Relaxed structures: Fm-3m NaCl(100) on Fm-3m LiBr(100)

1 cell of NaCl(100) on 1 of LiBr(100), with [01-1] along [011]; the film is strained by −2.0% and −2.0% in the plane and +1.0% along its normal. The learned potential PET-MAD placed the film on the substrate, for up to three pairs of terminations. DFT then relaxed up to 6 Å on each side of the interface, with the rest of the substrate held and the rest of the film rigid, and the same atoms of each slab alone.

The interface (7 Br, 7 Cl, 7 Li and 7 Na atoms), relaxed in r2SCAN+rVV10:
28
Lattice="3.8478 0 0 0 3.8478 0 0 0 50.4" pbc="T T F"
Br 1.925 1.92 7.227
Li 0.002 0.001 7.462
Li 1.936 1.931 9.941
Br 0.002 3.845 10.024
Li 0 0 12.707
Br 1.924 1.924 12.707
Br 0 0 15.428
Li 1.924 1.924 15.428
Li 0 0 18.149
Br 1.924 1.924 18.149
Li 1.911 1.912 20.846
Br 3.837 0.008 20.855
Br 1.905 1.932 23.518
Li 3.837 0.001 23.62
Cl 3.822 0.01 26.262
Na 1.896 1.931 26.36
Na 3.808 0.014 29.099
Cl 1.889 1.94 29.112
Cl 3.8 0.022 31.904
Na 1.876 1.946 31.904
Na 3.8 0.022 34.708
Cl 1.876 1.946 34.708
Cl 3.8 0.022 37.511
Na 1.876 1.946 37.511
Na 3.81 0.026 40.332
Cl 1.881 1.946 40.3
Na 1.879 1.945 43.059
Cl 3.803 0.02 43.173

The strained slab of Fm-3m NaCl(100) alone (7 Cl and 7 Na atoms), relaxed in r2SCAN+rVV10:
14
Lattice="3.8478 0 0 0 3.8478 0 0 0 30.24" pbc="T T F"
Cl 3.794 0.026 6.661
Na 1.87 1.953 6.775
Na 3.797 0.021 9.487
Cl 1.87 1.946 9.524
Cl 3.8 0.022 12.31
Na 1.876 1.946 12.31
Na 3.8 0.022 15.114
Cl 1.876 1.946 15.114
Cl 3.8 0.022 17.917
Na 1.876 1.946 17.917
Na 3.81 0.026 20.737
Cl 1.881 1.946 20.706
Na 1.879 1.945 23.465
Cl 3.803 0.02 23.579
